Relaxed surfaces of Nb5Sn4 (I4/m)

Miller indices refer to the conventional cell with roughly a = 10.4 Å, c = 3.4 Å. A slab's termination, or an adsorbate's site, needn't be the most stable one. Unless it was free, the lattice is the bulk crystal's, which may come from another functional.

A (110) slab (10 Nb and 8 Sn atoms), relaxed in RPBE:
18
Lattice="3.5125 0 0 1.7562 7.4306 0 0 0 27.5954" pbc="T T F"
Sn 1.756 5.569 7.428
Sn 3.512 2.618 8.025
Nb 1.756 0.335 8.054
Nb 3.512 5.033 9.697
Nb 1.756 7.364 10.148
Nb 1.756 2.251 10.395
Sn 1.756 4.704 12.011
Nb 3.512 6.973 12.351
Sn 3.512 1.874 12.706
Sn 3.512 5.556 14.89
Nb 3.512 0.457 15.245
Sn 1.756 2.727 15.585
Nb 1.756 5.179 17.201
Nb 1.756 0.067 17.448
Nb 3.512 2.397 17.898
Nb 1.756 7.095 19.542
Sn 3.512 4.812 19.571
Sn 1.756 1.862 20.168

A (110) slab with H added as an adsorbate (1 H, 20 Nb and 16 Sn atoms), relaxed in RPBE with the first 18 atoms held:
37
Lattice="7.025 0 0 1.7562 7.4306 0 0 0 27.5954" pbc="T T F"
Sn 1.756 5.569 6.178
Sn 5.269 5.569 6.178
Nb 1.756 0.335 6.804
Nb 5.269 0.335 6.804
Sn 3.512 2.618 6.775
Sn 7.025 2.618 6.775
Nb 3.512 5.033 8.447
Nb 7.025 5.033 8.447
Nb 1.756 7.364 8.898
Nb 5.269 7.364 8.898
Nb 1.756 2.251 9.145
Nb 5.269 2.251 9.145
Sn 1.756 4.704 10.761
Sn 5.269 4.704 10.761
Nb 3.512 6.973 11.101
Nb 7.025 6.973 11.101
Sn 3.512 1.874 11.456
Sn 7.025 1.874 11.456
Sn 7.037 5.552 13.637
Sn 3.515 5.543 13.651
Nb 3.541 0.444 13.976
Nb 7.004 0.453 13.967
Sn 1.758 2.699 14.332
Sn 5.264 2.701 14.426
Nb 1.709 5.134 15.946
Nb 5.343 5.143 15.933
Nb 1.755 0.035 16.132
Nb 5.28 0.082 16.206
Nb 3.439 2.33 16.721
Nb 7.089 2.398 16.732
Sn 3.555 4.866 18.223
Nb 1.961 7.349 18.323
Nb 5.103 7.303 18.316
Sn 7.032 5.093 18.351
Sn 5.257 1.898 18.956
Sn 1.699 2.61 19.38
H 1.778 0.204 19.458

A (110) slab with H added as an adsorbate (1 H, 20 Nb and 16 Sn atoms), relaxed in RPBE with the first 18 atoms held:
37
Lattice="7.025 0 0 1.7562 7.4306 0 0 0 27.5954" pbc="T T F"
Sn 1.756 5.569 6.178
Sn 5.269 5.569 6.178
Nb 1.756 0.335 6.804
Nb 5.269 0.335 6.804
Sn 3.512 2.618 6.775
Sn 7.025 2.618 6.775
Nb 3.512 5.033 8.447
Nb 7.025 5.033 8.447
Nb 1.756 7.364 8.898
Nb 5.269 7.364 8.898
Nb 1.756 2.251 9.145
Nb 5.269 2.251 9.145
Sn 1.756 4.704 10.761
Sn 5.269 4.704 10.761
Nb 3.512 6.973 11.101
Nb 7.025 6.973 11.101
Sn 3.512 1.874 11.456
Sn 7.025 1.874 11.456
Sn 3.411 5.519 13.642
Sn 7.112 5.549 13.643
Nb 3.496 0.326 13.935
Nb 7.018 0.512 14.014
Sn 1.874 2.667 14.371
Sn 5.134 2.69 14.357
Nb 5.287 5.206 15.805
Nb 1.723 5.1 16.086
Nb 5.259 0.045 16.209
Nb 3.505 7.425 16.212
Nb 7.027 2.372 16.495
Nb 3.467 2.286 16.842
Sn 6.831 4.74 18.309
Sn 3.675 4.783 18.287
Nb 5.293 7.214 18.352
Nb 1.712 6.784 18.456
Sn 1.542 1.718 18.919
Sn 5.469 1.829 18.956
H 1.823 5.4 19.675

A (110) slab with H added as an adsorbate (1 H, 20 Nb and 16 Sn atoms), relaxed in RPBE with the first 18 atoms held:
37
Lattice="7.025 0 0 1.7562 7.4306 0 0 0 27.5954" pbc="T T F"
Sn 1.756 5.569 6.178
Sn 5.269 5.569 6.178
Nb 1.756 0.335 6.804
Nb 5.269 0.335 6.804
Sn 3.512 2.618 6.775
Sn 7.025 2.618 6.775
Nb 3.512 5.033 8.447
Nb 7.025 5.033 8.447
Nb 1.756 7.364 8.898
Nb 5.269 7.364 8.898
Nb 1.756 2.251 9.145
Nb 5.269 2.251 9.145
Sn 1.756 4.704 10.761
Sn 5.269 4.704 10.761
Nb 3.512 6.973 11.101
Nb 7.025 6.973 11.101
Sn 3.512 1.874 11.456
Sn 7.025 1.874 11.456
Sn 3.474 5.589 13.667
Sn 7.057 5.602 13.659
Nb 3.511 0.45 14.001
Nb 7.018 0.536 14.017
Sn 1.816 2.743 14.249
Sn 5.195 2.76 14.386
Nb 5.281 5.22 15.922
Nb 1.736 5.129 16.025
Nb 1.747 0.077 16.219
Nb 5.279 0.11 16.207
Nb 7.084 2.475 16.562
Nb 3.449 2.42 16.787
H 1.745 3.412 16.967
Nb 1.719 7.002 18.297
Nb 5.306 7.25 18.271
Sn 6.909 4.826 18.379
Sn 3.607 4.886 18.356
Sn 1.62 1.796 19.046
Sn 5.417 1.944 18.968

A (110) slab (20 Nb and 16 Sn atoms), relaxed in RPBE with the first 18 atoms held:
36
Lattice="7.025 0 0 1.7562 7.4306 0 0 0 27.5954" pbc="T T F"
Sn 1.756 5.569 6.178
Sn 5.269 5.569 6.178
Nb 1.756 0.335 6.804
Nb 5.269 0.335 6.804
Sn 3.512 2.618 6.775
Sn 7.025 2.618 6.775
Nb 3.512 5.033 8.447
Nb 7.025 5.033 8.447
Nb 1.756 7.364 8.898
Nb 5.269 7.364 8.898
Nb 1.756 2.251 9.145
Nb 5.269 2.251 9.145
Sn 1.756 4.704 10.761
Sn 5.269 4.704 10.761
Nb 3.512 6.973 11.101
Nb 7.025 6.973 11.101
Sn 3.512 1.874 11.456
Sn 7.025 1.874 11.456
Sn 6.963 5.55 13.651
Sn 3.577 5.569 13.658
Nb 7.022 0.387 13.968
Nb 3.515 0.526 14.007
Sn 1.658 2.729 14.33
Sn 5.372 2.704 14.361
Nb 1.765 5.197 15.885
Nb 5.257 5.136 16.047
Nb 5.264 0.043 16.208
Nb 1.764 0.076 16.209
Nb 3.508 2.424 16.51
Nb 7.019 2.354 16.794
Sn 3.391 4.801 18.321
Sn 7.141 4.84 18.323
Nb 5.248 6.946 18.325
Nb 1.778 7.24 18.321
Sn 5.107 1.823 18.883
Sn 1.923 1.887 18.95
